Relaxed structures: amorphous SiO2/HfO2 with an oxide layer of 75% Mg and 25% Al

Each slab has the added oxide between SiO2 below and HfO2 above. Learned potentials melted, quenched and relaxed it. DFT then relaxed only its middle, for up to 12 steps.

A slab (Al2Hf24Mg6O105Si24), relaxed in r2SCAN:
161
Lattice="10.5 0 0 0 10.5 0 0 0 28" pbc="T T F"
O 1.267 0.123 5.189
O 0.49 7.967 5.293
O 6.557 0.323 5.383
O 2.345 2.781 5.361
O 9.202 10.196 5.429
O 3.813 0.568 5.501
O 9.549 5.747 5.681
Si 2.338 1.19 5.818
O 1.743 5.409 5.846
O 5.148 8.707 5.79
Si 0.176 9.542 5.761
O 7.135 4.186 6.007
Si 5.132 10.328 6.046
O 4.388 4.452 6.074
Si 0.481 6.482 6.079
O 7.004 6.656 6.102
Si 2.765 4.144 6.216
Si 7.849 10.387 6.314
Si 8.097 5.47 6.382
Si 6.256 7.944 6.721
Si 5.749 4.013 6.897
O 7.51 8.94 6.985
O 1.971 1.234 7.402
O 0.181 9.492 7.375
O 5.652 2.505 7.451
O 7.8 0.941 7.575
O 5.297 0.058 7.672
O 0.517 6.892 7.653
O 2.685 3.723 7.786
O 8.501 5.274 7.958
O 5.387 7.601 8.052
Si 6.307 1.23 8.223
O 5.978 4.854 8.288
Si 0.326 8.301 8.443
Si 2.272 2.344 8.531
Si 7.378 5.125 9.088
O 9.336 8.254 9.106
O 3.601 1.845 9.373
O 1.448 8.658 9.503
Si 5.295 7.943 9.63
O 6.224 1.275 9.811
O 1.179 2.45 9.787
O 7.597 6.467 9.935
O 3.969 8.77 9.971
O 6.686 8.807 10.015
O 7.561 3.864 10.053
Si 8.202 7.947 10.2
Si 4.734 1.785 10.492
O 5.167 6.633 10.597
Si 2.517 8.454 10.709
O 5.144 3.243 11.028
O 2.396 6.861 11.063
O 2.036 4.313 11.277
Mg 6.57 10.399 11.327
Si 1.225 2.906 11.401
Si 6.706 3.567 11.416
O 4.682 0.646 11.59
O 8.671 8.281 11.638
O 2.331 9.319 12
Si 2.464 5.635 12.07
Si 5.397 6.125 12.108
O 6.569 5.024 12.191
O 7.521 2.589 12.316
O 10.431 3.142 12.384
O 1.997 1.902 12.464
Mg 3.141 0.348 12.665
O 4.013 5.448 12.656
O 6.974 9.861 13.05
O 5.759 7.349 13.1
Mg 8.582 3.995 13.318
Mg 7.97 7.862 13.336
O 1.74 5.789 13.508
O 9.042 6.052 13.497
Si 6.315 0.07 14.336
O 5.418 1.438 14.317
Hf 0.767 2.39 14.252
O 0.502 0.382 14.643
Hf 0.057 6.095 14.61
Mg 3.433 5.26 14.721
Si 5.517 7.8 14.72
O 0.258 8.108 14.728
O 5.203 9.402 14.804
O 2.23 3.43 14.937
O 7.335 3.767 14.873
O 9.999 3.885 14.897
O 7.084 7.558 15.179
O 7.578 0.336 15.289
Al 5.877 2.863 15.269
O 4.255 7.012 15.335
Si 0.298 9.527 15.501
O 4.55 3.938 15.727
O 9.635 5.963 16.449
Hf 8.533 4.014 16.466
O 9.525 9.416 16.572
O 1.932 5.599 16.707
O 1.512 9.481 16.674
O 1.449 1.87 16.889
O 9.219 2.113 16.865
O 6.611 2.262 16.851
Hf 2.849 3.512 16.968
O 7.168 5.557 17.052
Hf 8.065 7.382 17.108
Mg 3.006 7.637 17.12
Hf 7.958 0.511 17.19
O 7.003 9.126 17.24
Al 2.632 0.394 17.463
O 3.832 1.731 17.528
O 3.86 9.607 17.629
Hf 0.512 5.729 18.244
O 4.56 7.16 18.179
O 4.341 4.101 18.348
O 9.721 4.103 18.266
Hf 0.116 2.202 18.401
O 9.646 7.466 18.439
Hf 5.502 2.351 18.508
Hf 5.723 5.555 18.465
Hf 5.49 8.96 18.491
Hf 0.229 9.191 18.471
O 9.528 0.372 18.688
O 6.55 0.499 18.85
O 1.647 3.845 18.784
O 1.653 7.495 18.798
O 1.637 0.332 18.943
O 6.961 7.317 18.934
O 6.848 3.837 18.995
O 5.695 5.646 20.543
O 0.452 2.146 20.553
O 5.698 2.152 20.558
O 0.443 5.65 20.556
O 0.445 9.14 20.558
O 5.698 9.142 20.551
O 8.225 2.148 20.746
O 2.969 5.646 20.745
O 2.973 9.144 20.746
O 2.976 2.144 20.751
O 8.223 5.649 20.755
O 8.224 9.149 20.759
Hf 1.861 0.394 21.037
Hf 7.112 0.398 21.042
Hf 1.86 3.895 21.036
Hf 7.109 3.899 21.036
Hf 1.855 7.395 21.04
Hf 7.111 7.397 21.037
Hf 4.444 2.146 22.141
Hf 9.695 2.148 22.135
Hf 4.446 5.645 22.128
Hf 9.694 5.647 22.144
Hf 4.444 9.143 22.134
Hf 9.696 9.147 22.145
O 0.489 0.397 22.508
O 5.737 0.395 22.509
O 0.489 3.899 22.508
O 5.738 3.902 22.509
O 0.488 7.398 22.518
O 5.737 7.392 22.504
O 3.298 0.393 22.564
O 8.549 0.404 22.57
O 3.298 3.897 22.562
O 8.547 3.896 22.565
O 3.297 7.395 22.561
O 8.546 7.398 22.57

A slab (Al2Hf24Mg6O105Si24), relaxed in r2SCAN:
161
Lattice="10.5 0 0 0 10.5 0 0 0 28" pbc="T T F"
O 7.506 3.908 5.049
O 5.923 6.235 5.239
O 10.264 2.8 5.326
Si 8.931 3.667 5.835
Si 6.281 4.722 5.81
O 4.933 3.802 5.882
O 3.517 6.931 5.868
O 5.306 8.948 5.881
O 1.143 0.468 5.957
O 2.437 2.69 5.963
O 9.44 5.187 6.145
Si 5.055 7.336 6.104
O 4.754 1.205 6.174
Si 0.943 2.064 6.242
O 1.452 8.335 6.363
Si 3.985 2.627 6.511
O 1.377 5.684 6.688
Si 4.836 10.209 6.839
Si 2.263 7.018 6.871
Si 1.723 9.815 6.941
O 8.547 2.899 7.218
O 6.855 5.044 7.299
O 3.308 9.922 7.267
Si 10.419 5.594 7.366
O 5.298 7.05 7.692
O 0.447 2.175 7.811
O 3.798 2.827 8.116
O 10.167 6.987 8.143
O 5.816 10.239 8.145
Si 6.586 6.3 8.284
O 7.691 7.498 8.349
Si 9.658 3 8.396
O 1.031 9.946 8.363
O 10.247 4.505 8.549
O 2.628 7.058 8.451
Si 9.05 7.519 9.16
O 9.368 9.017 9.598
Si 5.993 0.256 9.692
Si 3.747 2.399 9.682
Si 0.407 9.456 9.741
O 9.325 2.708 9.91
O 6.547 5.775 9.856
O 5.112 1.624 9.982
Si 2.348 7.12 10.028
O 7.476 0.46 10.111
O 2.469 1.472 10.074
O 1.16 8.167 10.326
O 8.998 6.443 10.39
O 5.231 9.544 10.448
O 1.769 5.686 10.508
O 3.479 3.711 10.608
O 0.396 0.163 10.833
Mg 9.885 4.438 10.774
O 3.649 7.516 10.876
Mg 8.89 1.195 11.053
Si 7.574 5.935 11.139
Si 1.91 0.67 11.367
Si 2.348 4.495 11.461
Si 4.164 8.954 11.457
O 2.841 9.885 11.586
O 0.925 3.775 11.87
O 8.17 4.618 11.851
O 7.145 7.053 12.224
O 1.678 1.379 12.755
O 9.36 1.937 12.85
O 3.053 5.075 12.785
O 4.831 8.844 12.896
O 6.995 0.742 13.249
Al 0.607 2.671 13.348
Mg 8.466 4.366 13.838
Si 7.512 7.041 13.844
Si 8.207 1.505 13.98
O 9.067 6.493 13.994
Hf 5.716 9.972 14.195
O 4.466 1.055 14.344
Si 2.739 4.748 14.344
O 6.763 5.7 14.428
O 2.112 3.239 14.492
O 10.222 3.623 14.571
O 7.091 8.398 14.584
O 8.841 0.267 14.842
O 7.764 2.779 14.896
O 1.563 5.749 14.892
O 0.853 0.802 15.222
O 4.135 4.704 15.152
O 0.137 8.705 15.276
Hf 2.911 0.567 15.363
O 4.203 9.334 15.528
Si 10.183 10.241 15.527
Al 5.546 5.563 15.642
Hf 10.383 6.697 15.561
Hf 0.896 3.513 16.301
O 2.852 2.018 16.741
O 8.612 7.054 16.733
Mg 7.96 3.595 16.775
O 9.832 4.815 16.799
O 5.069 6.825 16.762
O 6.157 4.51 16.965
Mg 4.177 3.562 17.088
O 6.31 10.19 17.068
O 9.695 10.213 17.119
O 2.42 4.528 17.187
O 2.612 10.061 17.219
O 0.863 6.942 17.408
Hf 4.569 8.763 17.41
Hf 8.025 8.789 17.605
O 0.336 2.33 17.82
Mg 1.126 8.836 18
O 7.905 2.139 18.123
O 3.078 7.852 18.392
O 4.646 2.199 18.472
Hf 6.088 5.979 18.537
Hf 9.662 6.174 18.549
O 6.4 7.964 18.468
Hf 2.851 1.001 18.581
Hf 6.257 1.024 18.617
Hf 2.48 5.977 18.556
Hf 9.641 1.072 18.692
O 9.512 8.141 18.757
O 4.348 5.148 19.092
O 7.891 5.21 19.055
O 4.44 10.232 19.09
O 0.793 5.141 19.247
O 7.937 10.285 19.186
O 0.951 10.477 19.185
O 2.64 1.037 20.808
O 6.141 1.041 20.808
O 9.642 1.036 20.809
O 2.639 6.284 20.792
O 6.137 6.288 20.791
O 9.643 6.285 20.795
O 2.64 3.755 20.993
O 6.142 3.759 20.995
O 9.644 3.755 20.991
O 2.64 9.009 20.999
O 6.142 9.013 21.003
O 9.64 9.009 20.999
Hf 0.893 4.871 21.274
Hf 4.39 4.871 21.273
Hf 7.894 4.871 21.272
Hf 0.891 10.123 21.291
Hf 4.391 10.123 21.29
Hf 7.892 10.125 21.292
Hf 2.641 2.287 22.39
Hf 6.142 2.289 22.39
Hf 9.643 2.289 22.39
Hf 2.639 7.53 22.381
Hf 6.14 7.531 22.381
Hf 9.64 7.533 22.383
O 4.389 6.234 22.749
O 7.889 6.236 22.745
O 0.894 0.99 22.767
O 4.392 0.989 22.766
O 7.892 0.991 22.767
O 0.891 3.433 22.809
O 4.39 3.432 22.806
O 7.894 3.434 22.805
O 0.894 6.235 22.751
O 0.889 8.677 22.812
O 4.389 8.675 22.811
O 7.891 8.677 22.814

A slab (Al2Hf24Mg6O105Si24), relaxed in r2SCAN:
161
Lattice="10.5 0 0 0 10.5 0 0 0 28" pbc="T T F"
O 0.204 5.249 5.099
O 2.096 7.242 5.232
O 9.776 2.42 5.354
O 7.37 8.236 5.437
O 7.091 1.838 5.5
O 10 7.893 5.455
O 4.869 7.239 5.568
O 8.949 10.359 5.563
Si 0.604 6.722 5.72
Si 10.411 3.842 5.936
Si 8.625 1.405 5.986
Si 8.78 8.806 6.036
O 4.255 3.054 6.104
Si 3.409 7.758 6.077
O 3.461 9.398 6.102
Si 6.324 7.329 6.29
Si 5.748 2.313 6.387
O 1.421 3.504 6.519
O 7.015 5.874 6.479
O 9.135 4.276 6.849
O 5.224 0.851 6.908
Si 2.862 2.906 7.026
Si 3.783 0.12 7.133
O 2.651 1.291 7.095
O 6.499 3.457 7.259
Si 7.624 4.631 7.303
O 0.657 6.54 7.337
O 8.755 1.414 7.629
O 3.221 7.095 7.555
O 8.639 8.682 7.684
O 6.136 8.044 7.754
Si 1.826 6.92 8.379
O 3.176 3.6 8.484
Si 7.291 8.768 8.644
O 3.758 9.966 8.594
O 7.843 4.937 8.867
O 7.026 10.352 8.892
Si 8.222 0.947 9.061
O 1.812 8.244 9.319
O 1.989 5.739 9.438
O 9.379 0.117 9.772
O 7.816 2.317 9.792
Si 2.811 4.398 9.843
Si 2.695 9.613 9.789
O 1.507 0.212 9.943
O 7.515 7.986 10.033
Si 8.113 3.89 10.099
O 9.703 4.116 10.393
O 4.213 4.709 10.595
Si 0.116 10.366 10.752
O 1.761 3.754 10.904
O 5.381 7.002 11.25
O 0.111 8.845 11.271
O 3.215 9.227 11.268
O 7.221 4.2 11.367
Si 0.352 4.368 11.486
Mg 1.812 7.753 11.536
Si 6.789 7.757 11.471
Si 4.465 5.78 11.804
O 10.44 1.003 11.89
O 0.436 5.925 12.005
Mg 9.535 7.433 12.1
O 3.063 6.356 12.237
O 7.724 6.671 12.271
O 6.861 9.119 12.291
O 0.028 3.489 12.822
Al 7.077 5.119 12.78
Si 9.982 1.978 13.064
O 5.278 5.107 13.104
O 8.325 2.019 13.244
Mg 3.534 9.393 13.388
O 1.739 8.2 13.552
Mg 1.832 5.989 13.661
O 9.512 8.136 13.843
O 5.242 0.267 13.919
Al 6.516 9.574 13.926
O 7.691 4.423 14.247
O 5.231 8.299 14.315
O 0.059 1.411 14.439
Si 7.563 2.824 14.447
Si 0.418 8.083 14.53
O 5.936 2.653 14.697
O 3.055 5.285 15.031
O 3.03 10.3 15.129
Hf 4.81 4.377 15.235
O 0.729 6.613 15.223
O 7.726 9.942 15.227
Hf 4.616 1.044 15.633
Hf 9.509 0.336 15.704
O 0.387 9.3 15.656
O 8.312 2.273 15.806
O 5.676 6.153 15.778
Si 4.968 7.638 15.751
O 3.603 2.777 15.905
O 3.441 7.777 16.242
Hf 2.082 6.084 16.733
Hf 2.149 9.679 16.807
O 5.981 8.203 16.897
O 0.944 0.928 17.052
O 6.151 0.991 17.076
O 5.995 4.135 17.081
O 1.082 4.238 17.18
O 3.555 0.434 17.526
Hf 2.188 2.486 17.519
Hf 7.082 6.227 17.475
O 8.919 0.142 17.637
O 1.371 7.836 17.556
Hf 7.164 9.665 17.595
Hf 7.447 2.725 17.653
O 8.496 4.814 17.694
O 3.586 5.3 17.76
O 8.412 7.809 17.95
O 9.016 2.566 18.77
O 3.663 2.676 18.809
Hf 10.207 4.228 18.756
Hf 10.3 7.957 18.818
Mg 10.254 0.954 18.927
Hf 4.828 4.281 18.869
Mg 4.909 0.979 18.95
O 6.202 5.953 19.141
O 0.993 2.652 19.226
O 0.484 6.097 19.214
O 0.688 9.668 19.23
O 6.22 2.684 19.258
O 6.291 9.887 19.256
O 4.907 0.898 20.922
O 10.158 0.899 20.921
O 4.907 4.398 20.923
O 10.157 4.397 20.918
O 4.907 7.897 20.919
O 10.156 7.903 20.92
O 2.186 0.902 21.115
O 7.436 0.895 21.12
O 2.186 4.401 21.117
O 7.434 4.394 21.117
O 2.185 7.903 21.112
O 7.435 7.899 21.118
Hf 6.32 2.645 21.406
Hf 1.071 2.651 21.403
Hf 6.321 6.146 21.405
Hf 1.071 6.152 21.4
Hf 6.32 9.648 21.406
Hf 1.068 9.652 21.401
Hf 3.655 0.899 22.506
Hf 8.908 0.897 22.508
Hf 3.657 4.4 22.508
Hf 8.908 4.396 22.504
Hf 3.655 7.901 22.503
Hf 8.907 7.9 22.506
O 4.952 2.647 22.88
O 7.761 2.648 22.933
O 2.51 2.651 22.932
O 10.203 2.651 22.876
O 7.763 6.146 22.928
O 2.511 6.152 22.927
O 4.953 6.152 22.879
O 10.204 6.152 22.873
O 4.946 9.648 22.874
O 7.756 9.648 22.939
O 2.504 9.652 22.931
O 10.199 9.652 22.876

A slab (Al2Hf24Mg6O105Si24), relaxed in r2SCAN:
161
Lattice="10.5 0 0 0 10.5 0 0 0 28" pbc="T T F"
O 7.592 0.254 5.247
O 5.003 0.852 5.237
O 8.409 8.034 5.252
O 2.281 0.068 5.523
O 10.147 10.115 5.473
O 7.334 5.437 5.624
O 4.732 4.597 5.687
O 6.743 2.852 5.793
Si 8.635 9.6 5.774
Si 6.46 1.243 5.907
Si 3.574 0.929 6.036
O 3.147 2.494 5.99
O 2.041 4.934 5.961
O 9.927 5.965 6.057
Si 8.407 6.592 6.083
Si 6.264 4.363 6.242
Si 3.355 4.049 6.375
Si 0.918 10.482 6.421
Si 0.693 5.272 6.828
O 0.814 1.424 7.144
O 8.428 9.501 7.384
O 3.861 0.274 7.511
O 6.341 0.931 7.5
O 0.218 3.897 7.493
O 7.872 6.981 7.575
O 0.94 9.397 7.625
O 5.873 8.886 7.691
O 6.105 4.55 7.874
O 3.555 4.084 8.001
O 1.153 6.205 8.056
Si 7.405 8.448 8.079
Si 0.314 2.493 8.234
Si 5.293 10.36 8.152
O 9.287 2.164 8.627
Si 4.897 4.13 8.915
Si 0.787 9.438 9.249
O 1.2 2.576 9.539
O 5.579 2.796 9.575
Si 1.024 6.486 9.638
O 7.518 8.645 9.643
O 9.992 10.328 9.644
O 4.844 10.311 9.75
O 0.411 7.958 9.803
Si 9.192 1.182 9.914
O 2.166 9.947 9.932
O 8.05 3.994 9.988
O 7.598 1.29 10.222
O 4.544 4.929 10.272
O 2.526 6.51 10.281
O 5.327 7.293 10.306
Si 6.982 2.798 10.376
O 10.45 5.382 10.391
Si 3.532 10.279 10.745
Si 8.834 5.157 10.835
Si 4.075 6.373 10.813
O 7.942 6.464 10.761
Si 6.859 7.687 10.765
Mg 0.76 3.244 11.225
O 9.837 1.712 11.39
O 3.398 1.196 11.535
O 3.688 9.167 11.932
O 6.73 3.07 11.97
O 6.842 8.543 12.077
O 8.919 4.5 12.349
O 3.987 6.605 12.435
O 1.95 3.149 12.716
O 9.679 9.74 12.65
Si 9.508 0.84 12.789
Si 3.094 2 12.919
Si 7.415 4.191 13.036
Al 7.947 9.421 13.023
O 7.875 0.747 13.064
O 6.623 5.53 13.091
Si 3.63 8.113 13.163
Mg 6.289 1.751 13.481
O 4.48 2.481 13.634
O 2.231 7.902 13.897
O 10.13 1.666 14.011
Mg 5.266 6.234 14.134
O 2.457 1.202 14.19
O 4.818 8.179 14.26
O 7.341 3.293 14.4
O 7.509 8.871 14.583
O 0.967 4.957 14.817
Hf 1.144 2.983 14.879
O 5.858 0.573 14.961
O 9.941 7.333 15.204
Hf 1.375 7.147 15.522
Hf 4.119 1.47 15.6
Mg 8.771 1.472 15.598
Al 8.744 8.457 15.735
O 4.987 5.249 15.762
Mg 9.825 5.153 15.843
Hf 5.829 9.228 15.932
O 10.098 3.03 16.184
O 2.507 2.674 16.32
O 8.016 5.295 16.294
O 3.891 10.16 16.297
Hf 6.521 3.986 16.361
O 9.009 10.058 16.494
O 2.451 5.955 16.825
O 7.46 7.968 16.905
O 1.654 8.585 16.868
O 5.157 2.513 16.996
O 7.793 2.448 17.078
O 4.702 7.94 17.099
Hf 4.374 5.996 17.626
O 10.266 6.089 17.578
O 6.309 10.247 17.724
Hf 3.132 9.214 17.952
O 0.748 1.349 18.124
O 6.194 5.174 18.058
Hf 9.668 2.566 18.202
Hf 8.143 6.019 18.214
Hf 8.071 9.539 18.289
Mg 6.481 1.651 18.355
Hf 2.342 2.408 18.389
O 0.82 3.839 18.623
Hf 1.447 5.692 18.578
O 3.394 0.669 18.825
O 3.339 4.436 18.796
O 8.626 0.861 18.944
O 8.733 4.249 18.948
O 3.21 7.396 18.923
O 8.763 7.773 19
O 2.123 2.453 20.536
O 7.372 2.456 20.547
O 2.121 5.957 20.54
O 2.119 9.448 20.536
O 7.366 9.451 20.549
O 7.368 5.958 20.553
O 4.652 2.452 20.737
O 9.899 2.454 20.741
O 4.651 5.952 20.734
O 9.897 5.954 20.741
O 4.648 9.45 20.742
O 9.895 9.449 20.745
Hf 3.539 0.7 21.019
Hf 8.787 0.701 21.03
Hf 3.537 4.201 21.018
Hf 8.785 4.202 21.033
Hf 3.534 7.7 21.021
Hf 8.781 7.702 21.035
Hf 0.877 2.45 22.124
Hf 6.122 2.45 22.131
Hf 0.872 5.95 22.127
Hf 6.116 5.951 22.134
Hf 0.875 9.448 22.126
Hf 6.12 9.45 22.134
O 2.17 0.698 22.49
O 7.417 0.703 22.502
O 2.17 4.197 22.493
O 7.416 4.199 22.508
O 2.17 7.703 22.5
O 7.416 7.706 22.513
O 4.975 0.702 22.553
O 10.23 0.702 22.553
O 4.973 4.204 22.55
O 10.229 4.204 22.555
O 4.973 7.698 22.553
O 10.228 7.698 22.557

A slab (Al2Hf24Mg6O105Si24), relaxed in r2SCAN:
161
Lattice="10.5 0 0 0 10.5 0 0 0 28" pbc="T T F"
O 1.678 7.81 5.166
O 2.26 10.498 5.399
O 1.025 2.388 5.608
O 9.948 6.637 5.631
O 1.518 5.007 5.664
O 4.038 8.484 5.818
O 7.526 5.428 5.937
Si 1.042 6.544 5.947
Si 2.509 8.99 5.924
Si 2.102 1.363 6.274
O 3.497 2.172 6.264
O 5.747 3.474 6.338
O 5.216 6.1 6.298
O 5.687 0.768 6.424
Si 0.705 3.779 6.383
O 9.637 4.157 6.357
Si 9.001 5.64 6.485
Si 6.244 4.941 6.784
Si 4.938 7.596 6.826
Si 4.978 2.168 6.878
O 6.199 8.6 7.098
O 1.365 6.654 7.546
O 2.074 9.091 7.476
Si 6.011 10.142 7.565
O 1.629 1.094 7.822
O 0.963 3.523 7.985
O 8.922 6.267 7.977
O 7.383 0.137 8.233
O 4.189 7.248 8.194
O 9.574 1.588 8.282
O 6.573 4.87 8.391
O 4.911 2.234 8.521
Si 1.471 7.997 8.472
Si 0.591 2.062 8.626
O 4.709 10.22 8.591
O 10.448 8.305 8.899
Si 8.236 1.189 9.101
O 7.473 2.59 9.308
Si 9.481 7.035 9.277
Si 4.531 1.014 9.522
Si 6.854 4.005 9.751
Si 3.822 7.21 9.787
O 2.328 7.841 9.822
O 3.771 5.649 10.07
O 3.09 0.908 10.218
O 0.78 2.062 10.231
O 8.396 7.814 10.23
O 10.138 5.878 10.271
O 8.601 0.558 10.544
O 5.529 3.855 10.649
O 5.603 1.056 10.702
O 7.92 4.705 10.755
O 2.921 3.407 10.949
Si 2.196 1.99 11.004
O 4.644 7.978 10.982
Si 4.116 4.494 11.136
Si 9.257 5.221 11.502
Si 9.059 8.091 11.7
O 0.115 8.424 11.707
Si 8.385 0.451 12.127
Si 5.536 1.002 12.31
O 8.86 6.602 12.434
O 1.956 1.501 12.547
Si 4.555 8.505 12.538
O 8.299 9.317 12.493
O 4.169 5.027 12.617
O 7.083 1.224 12.703
O 9.819 4.246 12.661
O 5.059 10.03 12.695
Al 1.321 7.936 12.87
O 9.607 0.973 13.03
O 4.537 2.104 12.964
O 1.386 6.249 13.121
O 2.999 8.565 13.067
Mg 0.238 2.579 13.605
O 5.508 7.7 13.576
Si 3.087 1.97 13.741
Mg 5.149 5.853 13.963
O 2.285 3.339 14.115
Mg 9.743 5.875 14.135
Al 2.224 5.168 14.266
O 0.665 8.876 14.297
Hf 9.641 10.16 14.71
O 3.278 0.797 14.818
Mg 2.494 9.496 14.838
O 3.681 5.724 15.127
Mg 6.653 8.34 15.145
O 8.054 6.607 15.194
O 7.76 9.991 15.19
O 0.089 1.334 15.348
O 0.687 5.249 15.262
O 5.693 1.86 16.745
O 5.784 7.157 16.661
O 5.582 9.72 16.75
O 5.882 4.62 16.822
O 2.359 9.79 16.809
O 9.791 9.808 16.765
Mg 7.213 0.555 16.896
O 2.367 7.093 16.936
O 2.436 1.852 17.037
O 9.326 4.902 17.049
Hf 7.496 5.885 16.968
O 2.443 4.553 17.072
Hf 4.097 5.899 17.141
Hf 0.795 0.73 17.185
Hf 4.132 0.727 17.18
Hf 0.802 5.75 17.18
O 7.851 2.22 17.999
O 7.798 7.474 18.182
Hf 5.926 3.211 18.306
O 0.332 7.457 18.29
Hf 5.831 8.548 18.34
O 0.372 2.226 18.404
Hf 2.349 8.491 18.4
Hf 2.45 3.236 18.513
Hf 9.267 3.489 18.502
Hf 9.334 8.792 18.46
O 4.144 7.402 18.63
O 4.204 2.11 18.745
O 4.07 9.923 18.849
O 7.552 9.938 18.791
O 4.179 4.639 18.868
O 0.668 4.674 18.939
O 7.524 4.667 18.912
O 0.684 9.97 18.912
O 2.362 8.772 20.544
O 5.859 8.774 20.545
O 9.362 8.777 20.543
O 2.36 3.522 20.555
O 5.862 3.522 20.556
O 9.363 3.524 20.558
O 2.361 0.798 20.739
O 5.861 0.799 20.742
O 9.361 0.803 20.74
O 2.362 6.046 20.75
O 5.863 6.047 20.748
O 9.362 6.049 20.738
Hf 0.611 4.932 21.039
Hf 4.112 4.932 21.04
Hf 7.612 4.931 21.04
Hf 0.611 10.184 21.026
Hf 4.11 10.182 21.024
Hf 7.611 10.185 21.025
Hf 2.361 2.264 22.134
Hf 5.861 2.264 22.137
Hf 9.362 2.265 22.138
Hf 2.362 7.521 22.131
Hf 5.863 7.521 22.131
Hf 9.362 7.519 22.125
O 0.613 3.558 22.511
O 4.11 3.557 22.509
O 7.61 3.557 22.513
O 0.61 8.81 22.497
O 4.109 8.811 22.498
O 7.608 8.81 22.494
O 0.611 1.115 22.557
O 4.11 1.116 22.555
O 7.611 1.115 22.559
O 0.607 6.37 22.56
O 4.112 6.371 22.563
O 7.615 6.372 22.56

A slab (Al2Hf24Mg6O105Si24), relaxed in r2SCAN:
161
Lattice="10.5 0 0 0 10.5 0 0 0 28" pbc="T T F"
O 0.426 2.668 5.086
O 3.056 2.138 5.208
O 5.72 2.302 5.151
O 8.345 2.953 5.239
O 6.562 4.777 5.717
Si 6.883 3.196 5.846
Si 9.728 3.36 5.947
Si 4.426 1.811 5.999
Si 1.737 2.535 6.042
O 4.343 6.039 6.041
O 10.031 4.957 6.072
O 3.531 8.483 6.119
O 1.696 6.511 6.22
O 4.562 0.267 6.375
Si 3.181 6.99 6.621
O 1.871 3.975 6.81
Si 5.746 5.693 6.766
Si 0.891 5.282 6.912
O 1.403 1.349 7.118
Si 4.098 9.515 7.242
O 6.633 6.939 7.254
O 4.299 2.592 7.422
O 6.863 2.815 7.441
O 9.836 2.84 7.501
O 9.449 0.381 7.976
Si 0.095 1.511 8.073
O 5.412 4.876 8.127
O 5.341 8.984 8.131
Si 5.512 3.273 8.241
O 10.179 8.09 8.193
O 3.284 7.019 8.256
O 7.892 8.933 8.303
O 2.936 9.624 8.394
O 0.522 5.616 8.45
Si 6.588 8.017 8.458
Si 9.364 9.419 8.669
Si 0.251 6.987 9.24
Si 2.924 8.257 9.332
O 0.429 1.986 9.569
O 5.345 2.835 9.82
O 6.615 7.172 9.82
O 1.511 7.726 9.87
O 9.956 9.748 10.139
O 9.87 6.533 10.504
O 8.37 2.307 10.653
Si 9.924 2.386 10.802
O 3.633 8.57 10.758
Si 4.259 2.622 11.117
Mg 7.009 3.495 11.229
O 3.075 3.694 11.259
O 10.331 3.9 11.337
Si 6.776 6.482 11.291
O 7.985 5.238 11.43
Si 9.652 5.379 11.618
O 5.498 5.63 11.649
Si 10.472 10.081 11.64
O 3.611 1.253 11.67
O 0.141 1.256 11.851
O 1.379 9.421 12.022
O 5.464 2.889 12.247
Mg 3.638 5.396 12.236
O 7.387 7.647 12.199
Si 2.748 8.463 12.204
Mg 1.911 2.291 12.4
O 6.538 10.189 12.428
O 2.55 6.929 12.544
O 9.221 9.588 12.499
Si 7.671 9.154 12.739
Mg 4.802 0.209 13.032
O 10.219 5.848 13.03
O 3.598 9.187 13.401
Si 5.102 3.238 13.837
O 3.815 4.195 13.893
O 1.224 2.675 14.244
O 7.848 8.878 14.348
O 6.455 3.871 14.362
O 4.774 1.768 14.477
Si 0.015 6.367 14.56
O 0.161 8 14.632
O 10.044 0.618 14.704
O 9.119 3.083 14.995
Si 10.42 2.157 15.095
Mg 3.924 8.446 15.214
Mg 2.442 3.959 15.278
O 1.344 5.721 15.285
O 9.129 6.022 15.354
Hf 9.592 9.395 15.477
O 5.394 9.898 15.469
Al 7.518 3.289 15.569
Al 6.643 8.706 15.569
O 5.679 7.254 15.736
Hf 4.984 1.153 16.468
O 6.838 1.985 16.538
O 0.4 2.122 16.68
O 3.224 2.362 16.68
O 3.086 7.652 16.791
O 7.842 9.182 16.782
O 7.213 4.466 16.94
O 3.626 4.973 17.038
O 0.382 9.905 16.998
O 3.491 10.284 17.099
O 0.198 4.659 17.32
Hf 8.949 5.738 17.299
Hf 5.521 6.01 17.344
Hf 1.836 0.883 17.45
Hf 1.793 6.145 17.465
O 10.311 7.23 17.52
O 7.409 6.838 18.015
O 5.179 2.136 18.421
Hf 3.571 8.731 18.524
O 8.781 2.147 18.61
Hf 7.033 3.072 18.578
Hf 3.575 3.474 18.553
O 5.12 7.433 18.616
Hf 10.45 3.21 18.657
Hf 7.056 8.722 18.662
Hf 0.224 8.775 18.684
O 1.824 2.229 18.9
O 5.413 4.629 19.012
O 1.897 7.524 18.962
O 5.434 9.886 19
O 8.848 4.644 19.109
O 2.012 4.807 19.084
O 1.856 10.058 19.09
O 8.875 9.54 19.154
O 0.123 3.491 20.747
O 3.625 3.491 20.744
O 7.133 3.489 20.748
O 0.122 8.743 20.737
O 3.624 8.743 20.737
O 7.128 8.738 20.739
O 0.122 0.77 20.931
O 3.627 0.769 20.933
O 7.126 0.766 20.928
O 0.121 6.017 20.939
O 3.622 6.016 20.941
O 7.125 6.016 20.94
Hf 1.87 4.902 21.23
Hf 5.373 4.904 21.231
Hf 8.873 4.898 21.234
Hf 8.874 10.149 21.217
Hf 1.872 10.155 21.217
Hf 5.375 10.152 21.221
Hf 0.122 2.234 22.327
Hf 3.626 2.238 22.326
Hf 7.126 2.231 22.326
Hf 0.121 7.49 22.323
Hf 3.621 7.492 22.324
Hf 7.124 7.488 22.326
O 1.873 1.088 22.746
O 5.378 1.088 22.749
O 8.872 1.083 22.747
O 1.875 3.529 22.701
O 5.373 3.53 22.701
O 8.874 3.526 22.709
O 1.87 8.783 22.689
O 5.369 8.784 22.695
O 8.873 8.781 22.695
O 1.87 6.341 22.754
O 5.373 6.344 22.753
O 8.871 6.339 22.756
